Relaxed structures from a DFT study of CH3N(CH3)CHC(CH2)O adsorbed on Ni-terminated δ-Ni2Si(100) (axes b < a < c)

They can include metastable forms and reference structures, such as a clean host or a free molecule. Learned potentials proposed many of the starting structures, and made any amorphous part.

A slab (C5H9NNi48OSi24), relaxed in rev-vdW-DF2 with the first 32 atoms held:
88
Lattice="10.2355 0 0 -0.551 10.2207 0 0 0 25" pbc="T T F"
Ni 0.311 1.679 6
Ni 7.85 4.234 6
Ni 5.154 6.789 6
Ni 2.457 9.344 6
Ni 4.737 0.949 6.646
Ni 2.041 3.504 6.646
Ni 9.58 6.059 6.646
Ni 6.883 8.614 6.646
Si 9.008 0.055 6.872
Si 6.311 2.61 6.872
Si 3.615 5.165 6.872
Si 0.918 7.72 6.872
Si 2.542 1.332 7.232
Si -0.155 3.887 7.232
Si 7.384 6.443 7.232
Si 4.687 8.998 7.232
Ni 8.507 2.226 7.459
Ni 5.81 4.782 7.459
Ni 3.114 7.337 7.459
Ni 0.417 9.892 7.459
Ni 6.777 0.401 8.104
Ni 4.081 2.956 8.104
Ni 1.384 5.511 8.104
Ni 8.923 8.067 8.104
Ni 0.762 2.154 8.508
Ni 8.3 4.709 8.508
Ni 5.604 7.264 8.508
Ni 2.907 9.819 8.508
Ni 9.268 0.329 9.154
Ni 6.571 2.884 9.154
Ni 3.874 5.439 9.154
Ni 1.178 7.994 9.154
Si 9.822 6.327 9.238
Si 2.312 3.77 9.329
Si 5.004 1.22 9.361
Si 7.132 8.897 9.364
Si 3.364 7.6 9.709
Si 8.737 2.469 9.789
Si 6.035 5.028 9.806
Si 0.641 10.139 9.776
Ni 2.781 1.574 9.931
Ni 0.106 4.154 9.879
Ni 7.603 6.691 9.911
Ni 4.927 9.246 9.948
Ni 7.2 0.842 10.539
Ni 4.519 3.381 10.532
Ni 9.264 8.544 10.57
Ni 1.933 5.987 10.656
Ni 0.359 1.747 11.031
Ni 2.505 9.315 11.044
Ni 7.906 4.266 11.067
Ni 5.034 6.82 11.112
Ni 9.595 6.044 11.433
Ni 4.701 0.918 11.593
Ni 2.016 3.512 11.562
Ni 6.864 8.527 11.611
Si 0.889 7.709 11.84
Ni 8.489 2.165 12.228
Si -0.184 3.873 12.188
Ni 5.803 4.747 12.225
Si 3.564 5.114 12.178
Si 7.413 6.401 12.236
Ni 0.389 9.903 12.175
Si 2.525 1.345 12.263
Si 6.249 2.524 12.305
Si 4.646 8.948 12.252
Si 8.366 10.148 12.304
Ni 3.019 7.342 12.688
Ni 6.723 0.33 12.89
Ni 4.041 2.943 12.89
Ni 9.012 7.952 12.993
Ni 1.272 5.474 13.05
H 9.153 4.992 14.575
C 0.003 5.103 14.643
O -0.27 7.512 14.634
H 1.346 9.132 14.625
C 0.496 6.461 14.742
N 2.83 7.615 14.702
C 1.952 6.478 14.757
H 3.023 9.692 14.935
H 4.552 6.412 15.002
H 0.513 4.316 15.209
H 2.428 5.611 15.227
H 4.809 8.167 15.183
C 2.279 8.914 15.154
C 4.115 7.342 15.39
H 2.081 8.873 16.239
H 3.95 7.257 16.479

A slab (C5H9NNi48OSi24), relaxed in rev-vdW-DF2 with the first 32 atoms held:
88
Lattice="10.2355 0 0 -0.551 10.2207 0 0 0 25" pbc="T T F"
Ni 0.311 1.679 6
Ni 7.85 4.234 6
Ni 5.154 6.789 6
Ni 2.457 9.344 6
Ni 4.737 0.949 6.646
Ni 2.041 3.504 6.646
Ni 9.58 6.059 6.646
Ni 6.883 8.614 6.646
Si 9.008 0.055 6.872
Si 6.311 2.61 6.872
Si 3.615 5.165 6.872
Si 0.918 7.72 6.872
Si 2.542 1.332 7.232
Si -0.155 3.887 7.232
Si 7.384 6.443 7.232
Si 4.687 8.998 7.232
Ni 8.507 2.226 7.459
Ni 5.81 4.782 7.459
Ni 3.114 7.337 7.459
Ni 0.417 9.892 7.459
Ni 6.777 0.401 8.104
Ni 4.081 2.956 8.104
Ni 1.384 5.511 8.104
Ni 8.923 8.067 8.104
Ni 0.762 2.154 8.508
Ni 8.3 4.709 8.508
Ni 5.604 7.264 8.508
Ni 2.907 9.819 8.508
Ni 9.268 0.329 9.154
Ni 6.571 2.884 9.154
Ni 3.874 5.439 9.154
Ni 1.178 7.994 9.154
Si 2.311 3.762 9.348
Si 9.834 6.327 9.294
Si 7.132 8.898 9.317
Si 4.994 1.225 9.358
Si 0.66 10.153 9.73
Si 8.742 2.464 9.8
Si 6.053 5.023 9.781
Si 3.351 7.578 9.773
Ni 0.084 4.129 9.892
Ni 7.633 6.715 9.898
Ni 4.918 9.251 9.929
Ni 2.777 1.58 9.961
Ni 7.183 0.87 10.541
Ni 4.513 3.396 10.527
Ni 1.83 5.888 10.581
Ni 9.337 8.62 10.633
Ni 5.207 6.813 11.035
Ni 2.456 9.385 11.029
Ni 0.352 1.6 11.104
Ni 7.901 4.291 11.054
Ni 9.548 6.072 11.522
Ni 6.861 8.604 11.539
Ni 4.714 0.913 11.593
Ni 1.982 3.486 11.597
Si 0.901 7.697 11.813
Si 8.959 -0.001 12.208
Ni 8.483 2.218 12.238
Si -0.178 3.897 12.187
Ni 5.793 4.731 12.23
Si 3.563 5.074 12.165
Si 7.335 6.43 12.211
Ni 3.114 7.301 12.188
Si 2.516 1.302 12.284
Si 6.241 2.516 12.318
Si 4.677 8.976 12.266
Ni 0.441 9.803 12.562
Ni 6.762 0.344 12.9
Ni 4.038 2.916 12.878
Ni 1.347 5.583 13.021
Ni 8.787 8.001 12.989
C 0.883 9.236 14.487
C 1.391 6.792 14.703
C 0.412 7.879 14.695
H 1.954 9.393 14.659
O 9.38 7.623 14.779
H 9.223 5.43 14.916
H 2.421 7.082 14.925
N 1.113 5.423 14.974
H 0.24 9.976 14.985
H 3.176 5.032 15.262
H 9.999 3.894 15.434
H 2.093 3.635 15.499
C -0.203 4.989 15.5
C 2.209 4.713 15.668
H 9.936 5.305 16.553
H 2.163 4.931 16.75

A slab (C5H9NNi48OSi24), relaxed in rev-vdW-DF2 with the first 32 atoms held:
88
Lattice="10.2355 0 0 -0.551 10.2207 0 0 0 25" pbc="T T F"
Ni 0.311 1.679 6
Ni 7.85 4.234 6
Ni 5.154 6.789 6
Ni 2.457 9.344 6
Ni 4.737 0.949 6.646
Ni 2.041 3.504 6.646
Ni 9.58 6.059 6.646
Ni 6.883 8.614 6.646
Si 9.008 0.055 6.872
Si 6.311 2.61 6.872
Si 3.615 5.165 6.872
Si 0.918 7.72 6.872
Si 2.542 1.332 7.232
Si -0.155 3.887 7.232
Si 7.384 6.443 7.232
Si 4.687 8.998 7.232
Ni 8.507 2.226 7.459
Ni 5.81 4.782 7.459
Ni 3.114 7.337 7.459
Ni 0.417 9.892 7.459
Ni 6.777 0.401 8.104
Ni 4.081 2.956 8.104
Ni 1.384 5.511 8.104
Ni 8.923 8.067 8.104
Ni 0.762 2.154 8.508
Ni 8.3 4.709 8.508
Ni 5.604 7.264 8.508
Ni 2.907 9.819 8.508
Ni 9.268 0.329 9.154
Ni 6.571 2.884 9.154
Ni 3.874 5.439 9.154
Ni 1.178 7.994 9.154
Si 7.122 8.884 9.223
Si 4.993 1.218 9.395
Si 2.302 3.777 9.351
Si 9.85 6.324 9.37
Si 8.739 2.482 9.769
Si 6.028 5.024 9.789
Si 3.331 7.578 9.779
Si 0.663 10.121 9.786
Ni 2.783 1.584 9.936
Ni 0.081 4.127 9.941
Ni 7.622 6.7 9.865
Ni 4.918 9.238 9.949
Ni 4.513 3.382 10.541
Ni 1.781 5.931 10.52
Ni 7.16 0.892 10.562
Ni 9.367 8.46 10.599
Ni 0.39 1.734 11.026
Ni 7.894 4.315 11.01
Ni 5.165 6.844 11.081
Ni 2.538 9.414 11.057
Ni 6.876 8.647 11.425
Ni 2.049 3.501 11.584
Ni 9.516 6.064 11.625
Ni 4.785 0.834 11.671
Si 9.044 0.093 11.875
Si 7.319 6.47 12.142
Ni 8.52 2.294 12.183
Ni 5.802 4.745 12.225
Ni 3.005 7.317 12.158
Ni 0.439 9.861 12.215
Si 2.572 1.32 12.266
Si 6.251 2.528 12.279
Si -0.129 3.91 12.281
Si 3.574 5.124 12.292
Si 0.76 7.642 12.323
Si 4.732 8.857 12.41
Ni 7.011 0.403 12.933
Ni 4.064 2.928 12.894
Ni 1.364 5.494 12.9
Ni 8.664 8.216 13.042
O 5.06 8.628 14.111
C 6.239 9.286 14.484
C 7.356 8.326 14.581
H 9.389 0.407 14.831
H 6.983 7.322 14.805
C 6.682 0.399 14.927
N 8.689 8.524 15.024
H 5.669 0.761 15.108
H 8.932 6.454 15.371
H 7.474 0.887 15.49
H 0.031 9.811 15.5
C 9.169 9.832 15.505
H 0.119 7.461 15.745
C 9.26 7.408 15.803
H 8.805 10.013 16.532
H 8.937 7.478 16.857

A slab (C5H9NNi48OSi24), relaxed in rev-vdW-DF2 with the first 32 atoms held:
88
Lattice="10.2355 0 0 -0.551 10.2207 0 0 0 25" pbc="T T F"
Ni 0.311 1.679 6
Ni 7.85 4.234 6
Ni 5.154 6.789 6
Ni 2.457 9.344 6
Ni 4.737 0.949 6.646
Ni 2.041 3.504 6.646
Ni 9.58 6.059 6.646
Ni 6.883 8.614 6.646
Si 9.008 0.055 6.872
Si 6.311 2.61 6.872
Si 3.615 5.165 6.872
Si 0.918 7.72 6.872
Si 2.542 1.332 7.232
Si -0.155 3.887 7.232
Si 7.384 6.443 7.232
Si 4.687 8.998 7.232
Ni 8.507 2.226 7.459
Ni 5.81 4.782 7.459
Ni 3.114 7.337 7.459
Ni 0.417 9.892 7.459
Ni 6.777 0.401 8.104
Ni 4.081 2.956 8.104
Ni 1.384 5.511 8.104
Ni 8.923 8.067 8.104
Ni 0.762 2.154 8.508
Ni 8.3 4.709 8.508
Ni 5.604 7.264 8.508
Ni 2.907 9.819 8.508
Ni 9.268 0.329 9.154
Ni 6.571 2.884 9.154
Ni 3.874 5.439 9.154
Ni 1.178 7.994 9.154
Si 4.982 1.225 9.273
Si 9.836 6.329 9.349
Si 7.149 8.883 9.35
Si 2.301 3.772 9.379
Si 8.746 2.455 9.788
Si 6.042 5.028 9.765
Si 3.332 7.588 9.782
Si 0.632 10.131 9.779
Ni 2.77 1.576 9.936
Ni 0.091 4.131 9.937
Ni 7.612 6.681 9.935
Ni 4.924 9.257 9.88
Ni 1.814 5.943 10.531
Ni 9.318 8.474 10.515
Ni 7.19 0.819 10.58
Ni 4.492 3.423 10.582
Ni 7.921 4.279 11.028
Ni 5.183 6.865 11.021
Ni 0.383 1.74 11.066
Ni 2.478 9.415 11.066
Ni 4.691 0.999 11.491
Ni 2.09 3.393 11.643
Ni 9.579 6.045 11.586
Ni 6.839 8.614 11.586
Si 6.302 2.606 12.027
Si 3.575 5.148 12.125
Ni 0.305 9.841 12.146
Ni 8.508 2.204 12.22
Ni 5.832 4.825 12.175
Ni 3.079 7.336 12.223
Si 4.64 9.024 12.162
Si -0.137 3.872 12.254
Si 7.396 6.46 12.267
Si 0.848 7.658 12.309
Si 8.312 10.206 12.346
Si 2.544 1.166 12.389
Ni 1.38 5.475 12.882
Ni 8.881 8.044 12.906
Ni 6.631 0.429 12.962
Ni 4.175 3.051 13.025
O 2.829 0.966 14.131
C 3.585 2.013 14.603
H 1.893 3.346 14.651
C 2.98 3.295 14.724
N 5.877 0.822 14.832
C 5.003 1.983 14.757
H 3.764 9.595 14.859
H 7.578 2.03 15.224
H 5.423 2.849 15.275
H 3.464 4.076 15.315
H 5.358 9.026 15.449
C 4.649 9.864 15.444
H 7.749 0.313 15.671
C 7.063 1.168 15.665
H 4.343 10.106 16.478
H 6.748 1.402 16.699

A slab (C5H9NNi48OSi24), relaxed in rev-vdW-DF2 with the first 32 atoms held:
88
Lattice="10.2355 0 0 -0.551 10.2207 0 0 0 25" pbc="T T F"
Ni 0.311 1.679 6
Ni 7.85 4.234 6
Ni 5.154 6.789 6
Ni 2.457 9.344 6
Ni 4.737 0.949 6.646
Ni 2.041 3.504 6.646
Ni 9.58 6.059 6.646
Ni 6.883 8.614 6.646
Si 9.008 0.055 6.872
Si 6.311 2.61 6.872
Si 3.615 5.165 6.872
Si 0.918 7.72 6.872
Si 2.542 1.332 7.232
Si -0.155 3.887 7.232
Si 7.384 6.443 7.232
Si 4.687 8.998 7.232
Ni 8.507 2.226 7.459
Ni 5.81 4.782 7.459
Ni 3.114 7.337 7.459
Ni 0.417 9.892 7.459
Ni 6.777 0.401 8.104
Ni 4.081 2.956 8.104
Ni 1.384 5.511 8.104
Ni 8.923 8.067 8.104
Ni 0.762 2.154 8.508
Ni 8.3 4.709 8.508
Ni 5.604 7.264 8.508
Ni 2.907 9.819 8.508
Ni 9.268 0.329 9.154
Ni 6.571 2.884 9.154
Ni 3.874 5.439 9.154
Ni 1.178 7.994 9.154
Si 7.123 8.884 9.234
Si 4.991 1.218 9.385
Si 2.302 3.778 9.354
Si 9.851 6.323 9.364
Si 8.738 2.48 9.769
Si 6.028 5.026 9.789
Si 3.333 7.578 9.778
Si 0.664 10.123 9.786
Ni 2.782 1.587 9.932
Ni 0.079 4.126 9.939
Ni 7.627 6.699 9.861
Ni 4.924 9.244 9.948
Ni 4.516 3.38 10.545
Ni 1.779 5.927 10.518
Ni 7.164 0.893 10.575
Ni 9.362 8.464 10.599
Ni 0.39 1.732 11.028
Ni 7.888 4.314 11.014
Ni 5.182 6.856 11.066
Ni 2.546 9.42 11.051
Ni 6.886 8.649 11.441
Ni 2.051 3.494 11.589
Ni 9.522 6.064 11.618
Ni 4.801 0.866 11.664
Si 9.041 0.09 11.891
Si 7.328 6.471 12.141
Ni 3.014 7.303 12.145
Ni 8.526 2.295 12.182
Ni 5.796 4.763 12.227
Ni 0.443 9.861 12.215
Si 2.586 1.315 12.267
Si 6.261 2.552 12.262
Si -0.127 3.913 12.279
Si 3.567 5.113 12.302
Si 0.779 7.642 12.295
Si 4.707 8.9 12.36
Ni 4.072 2.93 12.907
Ni 1.364 5.494 12.903
Ni 7.016 0.416 12.964
Ni 8.701 8.205 13.052
C 4.998 8.66 14.314
H 4.895 7.59 14.544
C 6.369 9.214 14.604
C 7.473 8.234 14.655
H 4.239 9.252 14.846
O 7.053 0.245 14.897
H 7.145 7.219 14.897
H 9.348 0.38 14.963
N 8.82 8.478 15.029
H 9.168 6.412 15.324
H 0.111 9.845 15.455
C 9.253 9.796 15.542
H 0.317 7.477 15.676
C 9.463 7.372 15.765
H 8.955 9.893 16.601
H 9.172 7.408 16.83
